Relaxed structures from a DFT study of an adlayer of Cp on Si-terminated tetragonal WSi2(112)

They can include metastable forms and reference structures, such as a clean host or a free molecule. Learned potentials proposed many of the starting structures, and made any amorphous part.

A slab (C5H5Si80W32), relaxed in rev-vdW-DF2 with the first 64 atoms held:
122
Lattice="12.8777 0 0 -0.055 12.8776 0 0 0 27.5" pbc="T T F"
Si 3.079 3.092 6
Si 9.518 3.092 6
Si 6.285 6.311 6
Si 12.723 6.311 6
Si 3.051 9.531 6
Si 9.49 9.531 6
Si 6.257 12.75 6
Si 12.696 12.75 6
Si 5.51 2.3 6.67
Si 11.949 2.3 6.67
Si 2.277 5.519 6.67
Si 8.715 5.519 6.67
Si 5.482 8.739 6.67
Si 11.921 8.739 6.67
Si 2.249 11.958 6.67
Si 8.688 11.958 6.67
W 1.479 1.485 7.322
W 7.918 1.485 7.322
W 4.685 4.705 7.322
W 11.123 4.705 7.322
W 1.451 7.924 7.322
W 7.89 7.924 7.322
W 4.657 11.144 7.322
W 11.096 11.144 7.322
Si 3.887 0.671 7.973
Si 10.326 0.671 7.973
Si 0.654 3.89 7.973
Si 7.093 3.89 7.973
Si 3.86 7.109 7.973
Si 10.299 7.109 7.973
Si 0.626 10.329 7.973
Si 7.065 10.329 7.973
Si 3.085 3.098 8.643
Si 9.524 3.098 8.643
Si 6.29 6.317 8.643
Si 12.729 6.317 8.643
Si 3.057 9.537 8.643
Si 9.496 9.537 8.643
Si 6.263 12.756 8.643
Si 12.702 12.756 8.643
W 5.493 2.283 9.294
W 11.932 2.283 9.294
W 2.26 5.503 9.294
W 8.699 5.503 9.294
W 5.465 8.722 9.294
W 11.904 8.722 9.294
W 2.232 11.941 9.294
W 8.671 11.941 9.294
Si 1.462 1.469 9.946
Si 7.901 1.469 9.946
Si 4.668 4.688 9.946
Si 11.107 4.688 9.946
Si 1.435 7.907 9.946
Si 7.874 7.907 9.946
Si 4.64 11.127 9.946
Si 11.079 11.127 9.946
Si 3.893 0.676 10.616
Si 10.332 0.676 10.616
Si 0.66 3.896 10.616
Si 7.099 3.896 10.616
Si 3.866 7.115 10.616
Si 10.304 7.115 10.616
Si 0.632 10.335 10.616
Si 7.071 10.335 10.616
W 6.273 6.3 11.229
W 9.501 9.541 11.243
W 3.078 3.091 11.263
W 9.519 3.093 11.275
W 12.727 6.306 11.258
W 3.053 9.533 11.275
W 6.252 12.754 11.259
W 12.698 12.753 11.264
Si 5.502 2.304 11.87
Si 11.954 2.293 11.875
Si 2.277 5.516 11.869
Si 8.696 5.531 11.87
Si 5.494 8.719 11.871
Si 11.921 8.735 11.875
Si 2.241 11.965 11.875
Si 8.684 11.957 11.876
Si 4.673 4.689 12.723
Si 1.457 1.464 12.813
Si 7.906 1.462 12.762
Si 11.096 4.692 12.769
Si 1.43 7.906 12.772
Si 4.644 11.116 12.763
Si 11.08 11.124 12.75
Si 7.767 7.8 12.933
W 3.928 0.701 13.184
W 10.351 0.701 13.185
W 0.683 3.931 13.182
W 7.127 3.937 13.178
W 3.906 7.145 13.179
W 10.322 7.136 13.165
W 0.656 10.355 13.185
W 7.092 10.353 13.166
Si 9.456 9.488 13.843
Si 3.085 3.086 13.873
Si 9.483 3.118 13.896
Si 12.702 6.307 13.868
Si 3.077 9.494 13.895
Si 6.26 12.713 13.869
Si 12.692 12.745 13.884
Si 6.128 6.153 14.128
Si 5.661 2.278 14.356
Si 11.91 2.428 14.363
Si 2.331 5.585 14.357
Si 11.926 8.793 14.369
Si 2.392 11.909 14.363
Si 8.784 11.925 14.368
Si 8.668 5.702 14.49
Si 5.672 8.689 14.49
C 6.412 6.437 16.037
C 7.926 6.191 16.273
C 6.161 7.95 16.273
H 5.76 5.781 16.632
C 8.44 7.517 16.724
C 7.485 8.469 16.724
H 8.143 5.361 16.966
H 9.487 7.688 16.983
H 5.33 8.163 16.967
H 7.652 9.517 16.982

A slab (C5H5Si80W32), relaxed in rev-vdW-DF2 with the first 64 atoms held:
122
Lattice="12.8777 0 0 -0.055 12.8776 0 0 0 27.5" pbc="T T F"
Si 3.079 3.092 6
Si 9.518 3.092 6
Si 6.285 6.311 6
Si 12.723 6.311 6
Si 3.051 9.531 6
Si 9.49 9.531 6
Si 6.257 12.75 6
Si 12.696 12.75 6
Si 5.51 2.3 6.67
Si 11.949 2.3 6.67
Si 2.277 5.519 6.67
Si 8.715 5.519 6.67
Si 5.482 8.739 6.67
Si 11.921 8.739 6.67
Si 2.249 11.958 6.67
Si 8.688 11.958 6.67
W 1.479 1.485 7.322
W 7.918 1.485 7.322
W 4.685 4.705 7.322
W 11.123 4.705 7.322
W 1.451 7.924 7.322
W 7.89 7.924 7.322
W 4.657 11.144 7.322
W 11.096 11.144 7.322
Si 3.887 0.671 7.973
Si 10.326 0.671 7.973
Si 0.654 3.89 7.973
Si 7.093 3.89 7.973
Si 3.86 7.109 7.973
Si 10.299 7.109 7.973
Si 0.626 10.329 7.973
Si 7.065 10.329 7.973
Si 3.085 3.098 8.643
Si 9.524 3.098 8.643
Si 6.29 6.317 8.643
Si 12.729 6.317 8.643
Si 3.057 9.537 8.643
Si 9.496 9.537 8.643
Si 6.263 12.756 8.643
Si 12.702 12.756 8.643
W 5.493 2.283 9.294
W 11.932 2.283 9.294
W 2.26 5.503 9.294
W 8.699 5.503 9.294
W 5.465 8.722 9.294
W 11.904 8.722 9.294
W 2.232 11.941 9.294
W 8.671 11.941 9.294
Si 1.462 1.469 9.946
Si 7.901 1.469 9.946
Si 4.668 4.688 9.946
Si 11.107 4.688 9.946
Si 1.435 7.907 9.946
Si 7.874 7.907 9.946
Si 4.64 11.127 9.946
Si 11.079 11.127 9.946
Si 3.893 0.676 10.616
Si 10.332 0.676 10.616
Si 0.66 3.896 10.616
Si 7.099 3.896 10.616
Si 3.866 7.115 10.616
Si 10.304 7.115 10.616
Si 0.632 10.335 10.616
Si 7.071 10.335 10.616
W 3.074 3.096 11.259
W 9.516 3.09 11.264
W 6.283 6.312 11.264
W 12.721 6.309 11.266
W 3.05 9.531 11.272
W 9.489 9.53 11.267
W 6.261 12.746 11.261
W 12.693 12.748 11.262
Si 5.509 2.302 11.876
Si 11.952 2.292 11.874
Si 2.275 5.513 11.879
Si 8.713 5.513 11.881
Si 5.48 8.733 11.878
Si 11.921 8.73 11.878
Si 2.246 11.961 11.868
Si 8.687 11.952 11.879
Si 1.453 1.459 12.796
Si 7.891 1.468 12.755
Si 4.654 4.686 12.769
Si 11.092 4.686 12.763
Si 1.421 7.906 12.765
Si 7.862 7.907 12.763
Si 4.628 11.134 12.764
Si 11.069 11.129 12.766
W 3.916 0.698 13.168
W 10.365 0.7 13.184
W 0.687 3.917 13.182
W 7.124 3.918 13.185
W 3.891 7.142 13.182
W 10.33 7.137 13.179
W 0.659 10.357 13.173
W 7.095 10.36 13.186
Si 3.052 3.09 13.873
Si 9.484 3.102 13.879
Si 6.253 6.317 13.877
Si 12.692 6.315 13.882
Si 9.458 9.535 13.884
Si 3.014 9.551 13.879
Si 12.683 12.743 13.88
Si 6.217 12.753 13.877
Si 5.472 2.408 14.374
Si 11.881 2.469 14.373
Si 2.222 5.678 14.386
Si 8.655 5.692 14.393
Si 5.426 8.896 14.383
Si 11.867 8.906 14.372
Si 8.632 12.127 14.384
Si 2.222 12.092 14.484
H 1.808 1.466 16.549
C 2.161 12.099 16.458
C 1.442 0.456 16.731
H 3.221 12.074 16.749
H 1.543 9.947 16.851
C 1.278 11.002 16.896
C 0.2 0.094 17.185
C 0.079 11.531 17.286
H 12.263 0.778 17.423
H 12.08 10.967 17.601

A slab (C5H5Si80W32), relaxed in rev-vdW-DF2 with the first 64 atoms held:
122
Lattice="12.8777 0 0 -0.055 12.8776 0 0 0 27.5" pbc="T T F"
Si 3.079 3.092 6
Si 9.518 3.092 6
Si 6.285 6.311 6
Si 12.723 6.311 6
Si 3.051 9.531 6
Si 9.49 9.531 6
Si 6.257 12.75 6
Si 12.696 12.75 6
Si 5.51 2.3 6.67
Si 11.949 2.3 6.67
Si 2.277 5.519 6.67
Si 8.715 5.519 6.67
Si 5.482 8.739 6.67
Si 11.921 8.739 6.67
Si 2.249 11.958 6.67
Si 8.688 11.958 6.67
W 1.479 1.485 7.322
W 7.918 1.485 7.322
W 4.685 4.705 7.322
W 11.123 4.705 7.322
W 1.451 7.924 7.322
W 7.89 7.924 7.322
W 4.657 11.144 7.322
W 11.096 11.144 7.322
Si 3.887 0.671 7.973
Si 10.326 0.671 7.973
Si 0.654 3.89 7.973
Si 7.093 3.89 7.973
Si 3.86 7.109 7.973
Si 10.299 7.109 7.973
Si 0.626 10.329 7.973
Si 7.065 10.329 7.973
Si 3.085 3.098 8.643
Si 9.524 3.098 8.643
Si 6.29 6.317 8.643
Si 12.729 6.317 8.643
Si 3.057 9.537 8.643
Si 9.496 9.537 8.643
Si 6.263 12.756 8.643
Si 12.702 12.756 8.643
W 5.493 2.283 9.294
W 11.932 2.283 9.294
W 2.26 5.503 9.294
W 8.699 5.503 9.294
W 5.465 8.722 9.294
W 11.904 8.722 9.294
W 2.232 11.941 9.294
W 8.671 11.941 9.294
Si 1.462 1.469 9.946
Si 7.901 1.469 9.946
Si 4.668 4.688 9.946
Si 11.107 4.688 9.946
Si 1.435 7.907 9.946
Si 7.874 7.907 9.946
Si 4.64 11.127 9.946
Si 11.079 11.127 9.946
Si 3.893 0.676 10.616
Si 10.332 0.676 10.616
Si 0.66 3.896 10.616
Si 7.099 3.896 10.616
Si 3.866 7.115 10.616
Si 10.304 7.115 10.616
Si 0.632 10.335 10.616
Si 7.071 10.335 10.616
W 3.076 3.09 11.268
W 9.523 3.087 11.262
W 6.279 6.318 11.258
W 12.722 6.31 11.265
W 3.049 9.528 11.267
W 9.489 9.531 11.264
W 6.254 12.748 11.268
W 12.694 12.749 11.268
Si 5.509 2.299 11.873
Si 11.947 2.293 11.879
Si 2.279 5.512 11.879
Si 8.715 5.523 11.875
Si 5.482 8.732 11.879
Si 11.92 8.732 11.88
Si 2.25 11.95 11.877
Si 8.686 11.953 11.877
Si 1.448 1.47 12.759
Si 7.88 1.475 12.774
Si 4.663 4.685 12.788
Si 11.094 4.687 12.753
Si 1.421 7.908 12.765
Si 7.858 7.904 12.768
Si 4.624 11.124 12.765
Si 11.064 11.129 12.76
W 3.921 0.699 13.177
W 10.357 0.703 13.187
W 0.689 3.917 13.181
W 7.121 3.919 13.154
W 3.894 7.135 13.183
W 10.329 7.137 13.186
W 0.66 10.359 13.183
W 7.097 10.36 13.181
Si 3.06 3.084 13.872
Si 9.463 3.094 13.882
Si 6.254 6.302 13.88
Si 12.685 6.32 13.878
Si 3.016 9.535 13.884
Si 9.449 9.538 13.878
Si 6.206 12.769 13.88
Si 12.657 12.757 13.884
Si 11.876 2.485 14.384
Si 8.667 5.63 14.369
Si 2.196 5.702 14.378
Si 5.419 8.908 14.383
Si 11.835 8.94 14.385
Si 2.178 12.163 14.37
Si 8.594 12.158 14.375
Si 5.452 2.507 14.508
C 5.435 2.458 16.481
H 4.629 1.759 16.739
H 4.371 4.462 16.72
H 7.266 1.128 16.754
C 6.827 2.12 16.849
C 5.29 3.889 16.833
C 7.455 3.263 17.261
C 6.507 4.355 17.251
H 6.733 5.383 17.534
H 8.503 3.345 17.551

A slab (C5H5Si80W32), relaxed in rev-vdW-DF2 with the first 64 atoms held:
122
Lattice="12.8777 0 0 -0.055 12.8776 0 0 0 27.5" pbc="T T F"
Si 3.079 3.092 6
Si 9.518 3.092 6
Si 6.285 6.311 6
Si 12.723 6.311 6
Si 3.051 9.531 6
Si 9.49 9.531 6
Si 6.257 12.75 6
Si 12.696 12.75 6
Si 5.51 2.3 6.67
Si 11.949 2.3 6.67
Si 2.277 5.519 6.67
Si 8.715 5.519 6.67
Si 5.482 8.739 6.67
Si 11.921 8.739 6.67
Si 2.249 11.958 6.67
Si 8.688 11.958 6.67
W 1.479 1.485 7.322
W 7.918 1.485 7.322
W 4.685 4.705 7.322
W 11.123 4.705 7.322
W 1.451 7.924 7.322
W 7.89 7.924 7.322
W 4.657 11.144 7.322
W 11.096 11.144 7.322
Si 3.887 0.671 7.973
Si 10.326 0.671 7.973
Si 0.654 3.89 7.973
Si 7.093 3.89 7.973
Si 3.86 7.109 7.973
Si 10.299 7.109 7.973
Si 0.626 10.329 7.973
Si 7.065 10.329 7.973
Si 3.085 3.098 8.643
Si 9.524 3.098 8.643
Si 6.29 6.317 8.643
Si 12.729 6.317 8.643
Si 3.057 9.537 8.643
Si 9.496 9.537 8.643
Si 6.263 12.756 8.643
Si 12.702 12.756 8.643
W 5.493 2.283 9.294
W 11.932 2.283 9.294
W 2.26 5.503 9.294
W 8.699 5.503 9.294
W 5.465 8.722 9.294
W 11.904 8.722 9.294
W 2.232 11.941 9.294
W 8.671 11.941 9.294
Si 1.462 1.469 9.946
Si 7.901 1.469 9.946
Si 4.668 4.688 9.946
Si 11.107 4.688 9.946
Si 1.435 7.907 9.946
Si 7.874 7.907 9.946
Si 4.64 11.127 9.946
Si 11.079 11.127 9.946
Si 3.893 0.676 10.616
Si 10.332 0.676 10.616
Si 0.66 3.896 10.616
Si 7.099 3.896 10.616
Si 3.866 7.115 10.616
Si 10.304 7.115 10.616
Si 0.632 10.335 10.616
Si 7.071 10.335 10.616
W 3.077 3.091 11.268
W 9.515 3.09 11.267
W 6.282 6.31 11.269
W 12.729 6.306 11.262
W 3.05 9.529 11.265
W 9.485 9.538 11.258
W 6.255 12.747 11.267
W 12.695 12.751 11.264
Si 5.511 2.292 11.877
Si 11.947 2.295 11.877
Si 2.275 5.513 11.88
Si 8.714 5.519 11.874
Si 5.485 8.732 11.879
Si 11.921 8.742 11.875
Si 2.248 11.952 11.88
Si 8.687 11.951 11.879
Si 1.447 1.471 12.761
Si 7.885 1.466 12.765
Si 4.653 4.69 12.759
Si 11.086 4.694 12.774
Si 1.422 7.906 12.753
Si 7.869 7.904 12.788
Si 4.626 11.127 12.765
Si 11.064 11.124 12.767
W 3.921 0.7 13.183
W 10.358 0.702 13.181
W 0.685 3.922 13.186
W 7.127 3.918 13.177
W 3.894 7.137 13.181
W 10.327 7.138 13.154
W 0.658 10.356 13.186
W 7.1 10.354 13.183
Si 3.039 3.098 13.884
Si 9.466 3.11 13.879
Si 6.265 6.303 13.873
Si 12.668 6.313 13.884
Si 3.013 9.539 13.879
Si 9.459 9.522 13.879
Si 6.221 12.755 13.884
Si 12.655 12.757 13.878
Si 5.436 2.507 14.37
Si 11.855 2.501 14.374
Si 2.202 5.707 14.384
Si 5.402 8.921 14.379
Si 11.87 8.852 14.368
Si 8.622 12.13 14.383
Si 2.163 12.159 14.385
Si 8.657 5.727 14.509
C 8.637 5.683 16.482
H 7.8 5.02 16.74
H 7.667 7.733 16.726
H 10.403 4.267 16.753
C 10.012 5.279 16.847
C 8.558 7.117 16.838
C 10.693 6.391 17.261
C 9.796 7.525 17.256
H 10.07 8.541 17.541
H 11.743 6.424 17.551

A slab (C5H5Si80W32), relaxed in rev-vdW-DF2 with the first 64 atoms held:
122
Lattice="12.8777 0 0 -0.055 12.8776 0 0 0 27.5" pbc="T T F"
Si 3.079 3.092 6
Si 9.518 3.092 6
Si 6.285 6.311 6
Si 12.723 6.311 6
Si 3.051 9.531 6
Si 9.49 9.531 6
Si 6.257 12.75 6
Si 12.696 12.75 6
Si 5.51 2.3 6.67
Si 11.949 2.3 6.67
Si 2.277 5.519 6.67
Si 8.715 5.519 6.67
Si 5.482 8.739 6.67
Si 11.921 8.739 6.67
Si 2.249 11.958 6.67
Si 8.688 11.958 6.67
W 1.479 1.485 7.322
W 7.918 1.485 7.322
W 4.685 4.705 7.322
W 11.123 4.705 7.322
W 1.451 7.924 7.322
W 7.89 7.924 7.322
W 4.657 11.144 7.322
W 11.096 11.144 7.322
Si 3.887 0.671 7.973
Si 10.326 0.671 7.973
Si 0.654 3.89 7.973
Si 7.093 3.89 7.973
Si 3.86 7.109 7.973
Si 10.299 7.109 7.973
Si 0.626 10.329 7.973
Si 7.065 10.329 7.973
Si 3.085 3.098 8.643
Si 9.524 3.098 8.643
Si 6.29 6.317 8.643
Si 12.729 6.317 8.643
Si 3.057 9.537 8.643
Si 9.496 9.537 8.643
Si 6.263 12.756 8.643
Si 12.702 12.756 8.643
W 5.493 2.283 9.294
W 11.932 2.283 9.294
W 2.26 5.503 9.294
W 8.699 5.503 9.294
W 5.465 8.722 9.294
W 11.904 8.722 9.294
W 2.232 11.941 9.294
W 8.671 11.941 9.294
Si 1.462 1.469 9.946
Si 7.901 1.469 9.946
Si 4.668 4.688 9.946
Si 11.107 4.688 9.946
Si 1.435 7.907 9.946
Si 7.874 7.907 9.946
Si 4.64 11.127 9.946
Si 11.079 11.127 9.946
Si 3.893 0.676 10.616
Si 10.332 0.676 10.616
Si 0.66 3.896 10.616
Si 7.099 3.896 10.616
Si 3.866 7.115 10.616
Si 10.304 7.115 10.616
Si 0.632 10.335 10.616
Si 7.071 10.335 10.616
W 3.076 3.09 11.268
W 9.523 3.087 11.261
W 6.279 6.318 11.258
W 12.722 6.31 11.265
W 3.049 9.528 11.267
W 9.489 9.531 11.264
W 6.254 12.748 11.268
W 12.694 12.749 11.268
Si 5.509 2.299 11.873
Si 11.947 2.293 11.879
Si 2.279 5.512 11.879
Si 8.715 5.523 11.875
Si 5.482 8.732 11.879
Si 11.92 8.732 11.88
Si 2.251 11.95 11.877
Si 8.686 11.953 11.877
Si 1.448 1.47 12.759
Si 7.88 1.476 12.774
Si 4.663 4.685 12.788
Si 11.094 4.687 12.752
Si 1.421 7.908 12.765
Si 7.858 7.904 12.768
Si 4.624 11.124 12.765
Si 11.064 11.129 12.761
W 3.921 0.699 13.177
W 10.357 0.703 13.187
W 0.689 3.917 13.181
W 7.121 3.919 13.154
W 3.894 7.135 13.183
W 10.329 7.137 13.186
W 0.66 10.359 13.183
W 7.097 10.36 13.181
Si 3.06 3.084 13.871
Si 9.464 3.095 13.881
Si 6.253 6.302 13.881
Si 12.684 6.32 13.879
Si 3.016 9.535 13.884
Si 9.449 9.538 13.878
Si 6.206 12.769 13.881
Si 12.656 12.756 13.884
Si 11.875 2.487 14.384
Si 8.666 5.631 14.368
Si 2.195 5.703 14.378
Si 5.418 8.909 14.383
Si 11.835 8.94 14.385
Si 2.176 12.165 14.37
Si 8.594 12.158 14.375
Si 5.454 2.506 14.508
C 5.442 2.453 16.481
H 4.672 1.714 16.739
H 4.276 4.4 16.716
H 7.339 1.22 16.757
C 5.224 3.876 16.828
C 6.848 2.187 16.852
C 6.414 4.405 17.247
C 7.417 3.362 17.262
H 6.586 5.444 17.527
H 8.458 3.5 17.554

A slab (C10H10Si80W32), relaxed in rev-vdW-DF2 with the first 64 atoms held:
132
Lattice="12.8777 0 0 -0.055 12.8776 0 0 0 27.5" pbc="T T F"
Si 3.079 3.092 6
Si 9.518 3.092 6
Si 6.285 6.311 6
Si 12.723 6.311 6
Si 3.051 9.531 6
Si 9.49 9.531 6
Si 6.257 12.75 6
Si 12.696 12.75 6
Si 5.51 2.3 6.67
Si 11.949 2.3 6.67
Si 2.277 5.519 6.67
Si 8.715 5.519 6.67
Si 5.482 8.739 6.67
Si 11.921 8.739 6.67
Si 2.249 11.958 6.67
Si 8.688 11.958 6.67
W 1.479 1.485 7.322
W 7.918 1.485 7.322
W 4.685 4.705 7.322
W 11.123 4.705 7.322
W 1.451 7.924 7.322
W 7.89 7.924 7.322
W 4.657 11.144 7.322
W 11.096 11.144 7.322
Si 3.887 0.671 7.973
Si 10.326 0.671 7.973
Si 0.654 3.89 7.973
Si 7.093 3.89 7.973
Si 3.86 7.109 7.973
Si 10.299 7.109 7.973
Si 0.626 10.329 7.973
Si 7.065 10.329 7.973
Si 3.085 3.098 8.643
Si 9.524 3.098 8.643
Si 6.29 6.317 8.643
Si 12.729 6.317 8.643
Si 3.057 9.537 8.643
Si 9.496 9.537 8.643
Si 6.263 12.756 8.643
Si 12.702 12.756 8.643
W 5.493 2.283 9.294
W 11.932 2.283 9.294
W 2.26 5.503 9.294
W 8.699 5.503 9.294
W 5.465 8.722 9.294
W 11.904 8.722 9.294
W 2.232 11.941 9.294
W 8.671 11.941 9.294
Si 1.462 1.469 9.946
Si 7.901 1.469 9.946
Si 4.668 4.688 9.946
Si 11.107 4.688 9.946
Si 1.435 7.907 9.946
Si 7.874 7.907 9.946
Si 4.64 11.127 9.946
Si 11.079 11.127 9.946
Si 3.893 0.676 10.616
Si 10.332 0.676 10.616
Si 0.66 3.896 10.616
Si 7.099 3.896 10.616
Si 3.866 7.115 10.616
Si 10.304 7.115 10.616
Si 0.632 10.335 10.616
Si 7.071 10.335 10.616
W 6.269 6.305 11.228
W 6.242 12.744 11.228
W 3.077 3.095 11.272
W 9.534 3.107 11.255
W 12.731 6.312 11.257
W 3.05 9.534 11.272
W 9.506 9.546 11.255
W 12.704 12.75 11.257
Si 5.521 2.282 11.882
Si 11.961 2.291 11.871
Si 2.268 5.532 11.875
Si 8.694 5.533 11.877
Si 5.494 8.721 11.882
Si 11.934 8.73 11.871
Si 2.24 11.971 11.875
Si 8.666 11.972 11.877
Si 4.691 4.69 12.683
Si 11.099 4.704 12.749
Si 4.663 11.129 12.683
Si 11.071 11.143 12.75
Si 1.462 1.468 12.818
Si 1.435 7.907 12.817
Si 7.8 1.367 12.931
Si 7.774 7.807 12.929
W 7.117 3.931 13.142
W 7.09 10.37 13.141
W 3.944 0.705 13.183
W 10.343 0.699 13.165
W 0.682 3.93 13.186
W 3.917 7.145 13.183
W 10.316 7.137 13.165
W 0.654 10.368 13.186
Si 3.116 3.051 13.884
Si 9.435 3.091 13.867
Si 12.699 6.304 13.871
Si 3.088 9.49 13.884
Si 9.409 9.531 13.868
Si 12.671 12.744 13.871
Si 6.118 6.122 14.151
Si 6.09 12.56 14.151
Si 11.845 2.454 14.334
Si 2.479 5.444 14.348
Si 11.819 8.89 14.334
Si 2.449 11.884 14.348
Si 5.747 2.256 14.503
Si 8.657 5.67 14.476
Si 5.721 8.696 14.501
Si 8.629 12.11 14.477
C 6.429 6.426 16.051
C 6.398 12.862 16.052
C 6.211 1.496 16.287
C 7.944 6.174 16.27
C 6.188 7.939 16.285
C 7.914 12.612 16.271
C 8.491 1.057 16.724
C 7.536 2.009 16.739
H 5.781 5.776 16.66
C 8.469 7.497 16.719
C 7.516 8.45 16.732
H 5.752 12.21 16.66
H 9.541 1.224 16.974
H 5.376 1.716 16.974
H 7.707 3.054 17.001
H 8.167 5.347 16.966
H 9.52 7.663 16.964
H 5.356 8.161 16.974
H 7.69 9.497 16.99
H 8.138 11.785 16.966

A slab (C10H10Si80W32), relaxed in rev-vdW-DF2 with the first 64 atoms held:
132
Lattice="12.8777 0 0 -0.055 12.8776 0 0 0 27.5" pbc="T T F"
Si 3.079 3.092 6
Si 9.518 3.092 6
Si 6.285 6.311 6
Si 12.723 6.311 6
Si 3.051 9.531 6
Si 9.49 9.531 6
Si 6.257 12.75 6
Si 12.696 12.75 6
Si 5.51 2.3 6.67
Si 11.949 2.3 6.67
Si 2.277 5.519 6.67
Si 8.715 5.519 6.67
Si 5.482 8.739 6.67
Si 11.921 8.739 6.67
Si 2.249 11.958 6.67
Si 8.688 11.958 6.67
W 1.479 1.485 7.322
W 7.918 1.485 7.322
W 4.685 4.705 7.322
W 11.123 4.705 7.322
W 1.451 7.924 7.322
W 7.89 7.924 7.322
W 4.657 11.144 7.322
W 11.096 11.144 7.322
Si 3.887 0.671 7.973
Si 10.326 0.671 7.973
Si 0.654 3.89 7.973
Si 7.093 3.89 7.973
Si 3.86 7.109 7.973
Si 10.299 7.109 7.973
Si 0.626 10.329 7.973
Si 7.065 10.329 7.973
Si 3.085 3.098 8.643
Si 9.524 3.098 8.643
Si 6.29 6.317 8.643
Si 12.729 6.317 8.643
Si 3.057 9.537 8.643
Si 9.496 9.537 8.643
Si 6.263 12.756 8.643
Si 12.702 12.756 8.643
W 5.493 2.283 9.294
W 11.932 2.283 9.294
W 2.26 5.503 9.294
W 8.699 5.503 9.294
W 5.465 8.722 9.294
W 11.904 8.722 9.294
W 2.232 11.941 9.294
W 8.671 11.941 9.294
Si 1.462 1.469 9.946
Si 7.901 1.469 9.946
Si 4.668 4.688 9.946
Si 11.107 4.688 9.946
Si 1.435 7.907 9.946
Si 7.874 7.907 9.946
Si 4.64 11.127 9.946
Si 11.079 11.127 9.946
Si 3.893 0.676 10.616
Si 10.332 0.676 10.616
Si 0.66 3.896 10.616
Si 7.099 3.896 10.616
Si 3.866 7.115 10.616
Si 10.304 7.115 10.616
Si 0.632 10.335 10.616
Si 7.071 10.335 10.616
W 3.087 3.1 11.29
W 9.516 3.091 11.261
W 6.282 6.31 11.251
W 12.731 6.319 11.29
W 3.05 9.53 11.261
W 9.498 9.539 11.29
W 12.693 12.749 11.251
W 6.265 12.758 11.29
Si 5.51 2.291 11.886
Si 11.944 2.295 11.88
Si 2.268 5.52 11.886
Si 8.708 5.516 11.88
Si 5.477 8.734 11.88
Si 11.921 8.73 11.886
Si 2.242 11.954 11.88
Si 8.679 11.959 11.886
Si 4.668 4.691 12.746
Si 11.09 4.67 12.705
Si 4.623 11.109 12.705
Si 11.079 11.13 12.746
Si 1.462 1.468 12.78
Si 7.884 1.454 12.764
Si 1.418 7.893 12.764
Si 7.873 7.906 12.78
W 3.923 0.701 13.168
W 10.358 0.69 13.163
W 0.686 3.927 13.171
W 7.108 3.924 13.162
W 3.892 7.128 13.163
W 10.334 7.14 13.168
W 0.642 10.363 13.162
W 7.098 10.366 13.171
Si 3.09 3.102 13.923
Si 9.482 3.062 13.881
Si 6.263 6.293 13.86
Si 3.016 9.5 13.88
Si 9.501 9.541 13.923
Si 12.674 12.732 13.86
Si 12.543 6.133 14.019
Si 6.077 12.572 14.019
Si 11.981 2.346 14.364
Si 8.763 5.549 14.364
Si 5.515 8.784 14.364
Si 2.296 11.988 14.364
Si 5.565 2.358 14.489
Si 2.322 5.591 14.491
Si 11.976 8.797 14.489
Si 8.733 12.03 14.491
C 6.504 0.08 15.889
C 0.039 6.519 15.889
C 6.217 1.572 16.193
C 1.532 6.242 16.195
C 12.63 8.012 16.193
C 7.942 12.681 16.196
H 12.234 5.834 16.418
H 5.766 12.272 16.417
C 8.509 1.142 16.617
C 7.552 2.093 16.615
C 2.045 7.581 16.616
C 1.088 8.533 16.614
H 9.555 1.317 16.88
H 7.72 3.14 16.877
H 3.091 7.756 16.878
H 1.257 9.58 16.874
H 5.433 1.721 16.956
H 1.685 5.46 16.96
H 11.847 8.161 16.957
H 8.095 11.898 16.96
